Relaxed crystal structures

Na3AgAl4O8 (P-4), relaxed in r2SCAN:
{"group": "P-4", "cell": {"a": 4.998, "c": 7.864}, "sites": [["Al", "1a", 0, 0, 0], ["Al", "1d", 0.5, 0.5, 0.5], ["Al", "2g", 0, 0.5, 0.2525], ["Ag", "1c", 0.5, 0.5, 0], ["Na", "1b", 0, 0, 0.5], ["Na", "2g", 0, 0.5, 0.7477], ["O", "4h", 0.1504, 0.2457, 0.1291], ["O", "4h", 0.6544, 0.7518, 0.6224]]}

Na2GaAlO4 (I-4), relaxed in r2SCAN:
{"group": "I-4", "cell": {"a": 5.093, "c": 7.699}, "sites": [["Al", "2a", 0, 0, 0], ["Ga", "2c", 0, 0.5, 0.25], ["Na", "2b", 0, 0, 0.5], ["Na", "2d", 0, 0.5, 0.75], ["O", "8g", 0.1658, 0.2426, 0.1218]]}

NaBa2AlO4 (Cmc21), relaxed in r2SCAN:
{"group": "Cmc2_1", "cell": {"a": 5.852, "b": 12.44, "c": 7.393}, "sites": [["Al", "4a", 0, 0.8404, 0.14], ["Na", "4a", 0, 0.7002, 0.8455], ["Ba", "4a", 0, 0.0833, 0.0704], ["Ba", "4a", 0, 0.4326, 0.9126], ["O", "8b", 0.2372, 0.9104, 0.2352], ["O", "4a", 0, 0.8786, 0.9096], ["O", "4a", 0, 0.6986, 0.157]]}

AgAl(CO3)(OH)2 (Imma), relaxed in r2SCAN:
{"group": "Imma", "cell": {"a": 6.71, "b": 5.681, "c": 10.568}, "sites": [["Ag", "4d", 0.25, 0.75, 0.25], ["Al", "4b", 0, 0, 0.5], ["C", "4e", 0, 0.25, 0.2572], ["O", "4e", 0, 0.25, 0.1389], ["O", "8h", 0, 0.053, 0.3208], ["O", "8i", 0.1824, 0.25, 0.5239], ["H", "8i", 0.3011, 0.25, 0.4701]]}

NaAgAl2(CO3)2(OH)4 (C2/m), relaxed in r2SCAN:
{"group": "I2/m", "cell": {"a": 6.787, "b": 5.628, "c": 10.36, "beta": 91.96}, "sites": [["Ag", "2a", 0, 0, 0], ["Na", "2d", 0.5, 0, 0], ["Al", "4f", 0.75, 0.25, 0.25], ["C", "4i", 0.7587, 0, 0.4977], ["O", "4i", 0.7482, 0, 0.6183], ["O", "8j", 0.7347, 0.3007, 0.066], ["O", "4i", 0.93, 0, 0.223], ["O", "4i", 0.5687, 0, 0.2268], ["H", "4i", 0.0514, 0, 0.2775], ["H", "4i", 0.4536, 0, 0.2812]]}

K4MgAl2SiO8 (P-4), relaxed in r2SCAN:
{"group": "P-4", "cell": {"a": 5.458, "c": 7.824}, "sites": [["Mg", "1a", 0, 0, 0], ["Si", "1d", 0.5, 0.5, 0.5], ["Al", "2g", 0, 0.5, 0.2599], ["K", "1c", 0.5, 0.5, 0], ["K", "1b", 0, 0, 0.5], ["K", "2g", 0, 0.5, 0.7642], ["O", "4h", 0.1147, 0.257, 0.1474], ["O", "4h", 0.5952, 0.7391, 0.609]]}

Na4MgAl2GeO8 (Pc), relaxed in r2SCAN:
{"group": "Pn", "cell": {"a": 7.09, "b": 11.004, "c": 5.247, "beta": 90.03}, "sites": [["Mg", "2a", 0.126, 0.9021, 0], ["Ge", "2a", 0.8637, 0.8383, 0.5109], ["Al", "2a", 0.1271, 0.4122, 0.0038], ["Al", "2a", 0.8843, 0.3468, 0.4995], ["Na", "2a", 0.1113, 0.0881, 0.487], ["Na", "2a", 0.132, 0.5932, 0.488], ["Na", "2a", 0.8781, 0.6519, 0.9868], ["Na", "2a", 0.876, 0.1693, 0.9867], ["O", "2a", 0.8437, 0.1947, 0.4268], ["O", "2a", 0.1652, 0.0762, 0.9246], ["O", "2a", 0.073, 0.8855, 0.3661], ["O", "2a", 0.8933, 0.8475, 0.8411], ["O", "2a", 0.8295, 0.6812, 0.4318], ["O", "2a", 0.1817, 0.5638, 0.9267], ["O", "2a", 0.0833, 0.4016, 0.3318], ["O", "2a", 0.9293, 0.3651, 0.8305]]}

Na6LiAl3Ge2O12 (P1), relaxed in r2SCAN:
{"group": "P1", "cell": {"a": 5.115, "b": 7.46, "c": 8.936, "alpha": 65.28, "beta": 73.71, "gamma": 90.05}, "sites": [["Li", "1a", -0.0011, -0.0011, -0.0009], ["Al", "1a", 0.8245, 0.5833, 0.3412], ["Al", "1a", 0.6645, 0.6622, 0.6739], ["Al", "1a", 0.3448, 0.343, 0.3251], ["Ge", "1a", 0.5057, 0.25, 0], ["Ge", "1a", 0.1798, 0.9249, 0.6559], ["Na", "1a", -0.0016, 0.5416, 0.0093], ["Na", "1a", 0.6931, 0.172, 0.6501], ["Na", "1a", 0.3141, 0.7973, 0.3399], ["Na", "1a", 0.4972, 0.8245, 0.0051], ["Na", "1a", 0.177, 0.3836, 0.6845], ["Na", "1a", 0.8257, 0.0425, 0.3008], ["O", "1a", 0.7447, 0.7903, 0.1897], ["O", "1a", 0.2303, 0.0641, 0.1115], ["O", "1a", 0.7885, 0.1916, 0.8783], ["O", "1a", 0.2699, 0.9807, 0.8038], ["O", "1a", 0.865, 0.7593, 0.7639], ["O", "1a", 0.4597, 0.827, 0.5597], ["O", "1a", 0.4131, 0.4715, 0.8495], ["O", "1a", 0.8917, 0.6071, 0.5186], ["O", "1a", 0.5344, 0.3945, 0.4414], ["O", "1a", 0.1387, 0.5192, 0.2401], ["O", "1a", 0.1095, 0.1209, 0.4801], ["O", "1a", 0.5928, 0.3106, 0.156]]}

K6LiAl3Ge2O12 (P1), relaxed in r2SCAN:
{"group": "P1", "cell": {"a": 5.504, "b": 7.648, "c": 9.573, "alpha": 66.24, "beta": 73.89, "gamma": 90.18}, "sites": [["Li", "1a", -0.0113, 0.0016, 0.003], ["Al", "1a", 0.8104, 0.5699, 0.346], ["Al", "1a", 0.6695, 0.6608, 0.6688], ["Al", "1a", 0.3323, 0.3336, 0.329], ["Ge", "1a", 0.5, 0.2645, -0.002], ["Ge", "1a", 0.1871, 0.92, 0.6491], ["K", "1a", -0.0064, 0.5382, 0.0092], ["K", "1a", 0.7057, 0.1685, 0.652], ["K", "1a", 0.3019, 0.8046, 0.3358], ["K", "1a", 0.4958, 0.8019, 0.0004], ["K", "1a", 0.1813, 0.3875, 0.6894], ["K", "1a", 0.8248, 0.0668, 0.3015], ["O", "1a", 0.788, 0.7792, 0.1902], ["O", "1a", 0.2315, 0.0994, 0.0738], ["O", "1a", 0.7741, 0.1892, 0.913], ["O", "1a", 0.2155, 0.9856, 0.7959], ["O", "1a", 0.8946, 0.7645, 0.725], ["O", "1a", 0.4589, 0.8168, 0.5837], ["O", "1a", 0.4587, 0.4885, 0.8489], ["O", "1a", 0.831, 0.586, 0.5242], ["O", "1a", 0.5351, 0.3989, 0.4162], ["O", "1a", 0.1005, 0.4813, 0.282], ["O", "1a", 0.1602, 0.101, 0.4693], ["O", "1a", 0.5373, 0.3239, 0.1538]]}

K3Na3LiAl3Ge2O12 (P1), relaxed in r2SCAN:
{"group": "P1", "cell": {"a": 5.339, "b": 7.667, "c": 9.382, "alpha": 64.19, "beta": 73.72, "gamma": 89.12}, "sites": [["Li", "1a", 0.9956, -0.009, 0.0025], ["Al", "1a", 0.8396, 0.591, 0.3381], ["Al", "1a", 0.6702, 0.6682, 0.6657], ["Al", "1a", 0.363, 0.351, 0.3233], ["Ge", "1a", 0.503, 0.2495, 1.0049], ["Ge", "1a", 0.1863, 0.9207, 0.652], ["K", "1a", 0.9997, 0.543, 0.0112], ["K", "1a", 0.6978, 0.1546, 0.6583], ["K", "1a", 0.1877, 0.386, 0.6789], ["Na", "1a", 0.3151, 0.7954, 0.3403], ["Na", "1a", 0.4821, 0.8343, 0.0226], ["Na", "1a", 0.8149, 0.0348, 0.2795], ["O", "1a", 0.7522, 0.7947, 0.1935], ["O", "1a", 0.2299, 0.0742, 0.098], ["O", "1a", 0.7787, 0.1767, 0.909], ["O", "1a", 0.2368, 0.9462, 0.8161], ["O", "1a", 0.875, 0.7785, 0.7305], ["O", "1a", 0.4503, 0.8178, 0.5648], ["O", "1a", 0.4564, 0.4751, 0.8453], ["O", "1a", 0.8734, 0.6161, 0.5124], ["O", "1a", 0.583, 0.4026, 0.4101], ["O", "1a", 0.1619, 0.5354, 0.2577], ["O", "1a", 0.1564, 0.1344, 0.4832], ["O", "1a", 0.5591, 0.3007, 0.1619]]}

K5NaLiAl3Ge2O12 (P1), relaxed in r2SCAN:
{"group": "P1", "cell": {"a": 5.444, "b": 7.651, "c": 9.578, "alpha": 65.12, "beta": 72.91, "gamma": 88.5}, "sites": [["Li", "1a", -0.0314, 0.0064, 0.0029], ["Al", "1a", 0.811, 0.5722, 0.3458], ["Al", "1a", 0.6994, 0.6641, 0.6645], ["Al", "1a", 0.3335, 0.3312, 0.3273], ["Ge", "1a", 0.4819, 0.2693, -0.0019], ["Ge", "1a", 0.215, 0.9193, 0.647], ["K", "1a", -0.0157, 0.5236, 0.0145], ["K", "1a", 0.7098, 0.1623, 0.6408], ["K", "1a", 0.2848, 0.8158, 0.3403], ["K", "1a", 0.4835, 0.7987, 0.005], ["K", "1a", 0.1796, 0.3757, 0.7021], ["Na", "1a", 0.803, 0.0523, 0.2803], ["O", "1a", 0.782, 0.7966, 0.2027], ["O", "1a", 0.1771, 0.1465, 0.0673], ["O", "1a", 0.7288, 0.1688, 0.9085], ["O", "1a", 0.2039, 0.9764, 0.8037], ["O", "1a", 0.9647, 0.7338, 0.7098], ["O", "1a", 0.5267, 0.8569, 0.57], ["O", "1a", 0.4764, 0.5139, 0.8538], ["O", "1a", 0.8268, 0.5635, 0.5316], ["O", "1a", 0.5368, 0.4062, 0.4066], ["O", "1a", 0.1106, 0.4919, 0.2697], ["O", "1a", 0.1596, 0.1018, 0.4741], ["O", "1a", 0.5428, 0.2923, 0.1634]]}

K4Na2LiAl3Ge2O12 (P1), relaxed in r2SCAN:
{"group": "P1", "cell": {"a": 5.407, "b": 7.649, "c": 9.569, "alpha": 63.82, "beta": 73.46, "gamma": 88.29}, "sites": [["Li", "1a", -0.0381, -0.0053, 0.0023], ["Al", "1a", 0.8187, 0.5729, 0.3412], ["Al", "1a", 0.698, 0.661, 0.6637], ["Al", "1a", 0.345, 0.3367, 0.3228], ["Ge", "1a", 0.481, 0.2609, -0.0016], ["Ge", "1a", 0.2171, 0.9166, 0.6498], ["K", "1a", -0.0204, 0.5382, 0.014], ["K", "1a", 0.7071, 0.1483, 0.6476], ["K", "1a", 0.283, 0.8094, 0.3568], ["Na", "1a", 0.4389, 0.8444, 0.0294], ["K", "1a", 0.1813, 0.3676, 0.7], ["Na", "1a", 0.8019, 0.0455, 0.2769], ["O", "1a", 0.7563, 0.791, 0.1973], ["O", "1a", 0.1873, 0.1163, 0.0738], ["O", "1a", 0.7297, 0.1627, 0.9079], ["O", "1a", 0.2134, 0.956, 0.8144], ["O", "1a", 0.968, 0.7313, 0.706], ["O", "1a", 0.5272, 0.8583, 0.5659], ["O", "1a", 0.4656, 0.5028, 0.8485], ["O", "1a", 0.8282, 0.5678, 0.5271], ["O", "1a", 0.5624, 0.3918, 0.4041], ["O", "1a", 0.1364, 0.5156, 0.2604], ["O", "1a", 0.1571, 0.1118, 0.4795], ["O", "1a", 0.5399, 0.286, 0.1629]]}

Na6LiAl3Ge2O12 (Pc), relaxed in r2SCAN:
{"group": "Pn", "cell": {"a": 21.315, "b": 5.427, "c": 5.213, "beta": 90.24}, "sites": [["Li", "2a", 0.0414, 0.8134, -0.0021], ["Al", "2a", 0.374, 0.8146, 0.0066], ["Al", "2a", 0.7096, 0.8068, -0.0004], ["Al", "2a", 0.2913, 0.6953, 0.5033], ["Ge", "2a", 0.9574, 0.6875, 0.5177], ["Ge", "2a", 0.6247, 0.672, 0.492], ["Na", "2a", 0.041, 0.1787, 0.474], ["Na", "2a", 0.3711, 0.184, 0.4936], ["Na", "2a", 0.7099, 0.1719, 0.49], ["Na", "2a", 0.961, 0.3124, 0.9879], ["Na", "2a", 0.2922, 0.3293, 0.9897], ["Na", "2a", 0.6234, 0.3005, 0.9794], ["O", "2a", 0.0585, 0.1612, 0.9169], ["O", "2a", 0.3891, 0.1299, 0.9274], ["O", "2a", 0.7261, 0.1164, 0.9301], ["O", "2a", 0.9398, 0.3719, 0.4288], ["O", "2a", 0.2745, 0.3827, 0.4329], ["O", "2a", 0.6202, 0.3611, 0.428], ["O", "2a", 0.024, 0.7786, 0.3607], ["O", "2a", 0.3582, 0.7887, 0.3343], ["O", "2a", 0.6943, 0.7849, 0.3343], ["O", "2a", 0.9628, 0.7052, 0.8465], ["O", "2a", 0.3074, 0.7231, 0.834], ["O", "2a", 0.6418, 0.7145, 0.8293]]}

Na6LiAl3Ge2O12 (Pc), relaxed in r2SCAN:
{"group": "Pn", "cell": {"a": 7.102, "b": 5.407, "c": 15.693, "beta": 90.09}, "sites": [["Li", "2a", 0.1336, 0.8148, 0.0032], ["Al", "2a", 0.8777, 0.6751, 0.1737], ["Al", "2a", 0.1231, 0.8009, 0.3311], ["Al", "2a", 0.1287, 0.8251, 0.6681], ["Ge", "2a", 0.8871, 0.6825, 0.4958], ["Ge", "2a", 0.8647, 0.6962, 0.8333], ["Na", "2a", 0.1192, 0.1687, 0.1499], ["Na", "2a", 0.1473, 0.1709, 0.5076], ["Na", "2a", 0.118, 0.1943, 0.8262], ["Na", "2a", 0.8687, 0.2938, 0.3375], ["Na", "2a", 0.871, 0.3187, 0.6462], ["Na", "2a", 0.8996, 0.3386, 1.0009], ["O", "2a", 0.0736, 0.768, 0.1196], ["O", "2a", 0.0966, 0.7955, 0.4438], ["O", "2a", 0.0691, 0.7857, 0.7775], ["O", "2a", 0.1834, 0.1608, 0.9693], ["O", "2a", 0.1724, 0.1138, 0.3006], ["O", "2a", 0.172, 0.1415, 0.655], ["O", "2a", 0.823, 0.3616, 0.1479], ["O", "2a", 0.8765, 0.3656, 0.4815], ["O", "2a", 0.8207, 0.3843, 0.8025], ["O", "2a", 0.9147, 0.6955, 0.2864], ["O", "2a", 0.9294, 0.7408, 0.6073], ["O", "2a", 0.9068, 0.7169, 0.9399]]}

Na6LiAl3Ge2O12 (P2/m), relaxed in r2SCAN:
{"group": "P2/m", "cell": {"a": 4.991, "b": 8.737, "c": 5.539, "beta": 107.32}, "sites": [["Li", "1a", 0, 0, 0], ["Al", "1e", 0.5, 0.5, 0], ["Al", "2i", 0, 0.3325, 0], ["Ge", "2j", 0.5, 0.1649, 0], ["Na", "1f", 0, 0.5, 0.5], ["Na", "1g", 0.5, 0, 0.5], ["Na", "2k", 0, 0.1626, 0.5], ["Na", "2l", 0.5, 0.3385, 0.5], ["O", "2m", 0.71, 0, 0.1992], ["O", "2n", 0.2299, 0.5, 0.1845], ["O", "4o", 0.2479, 0.181, 0.1917], ["O", "4o", 0.733, 0.3347, 0.1941]]}
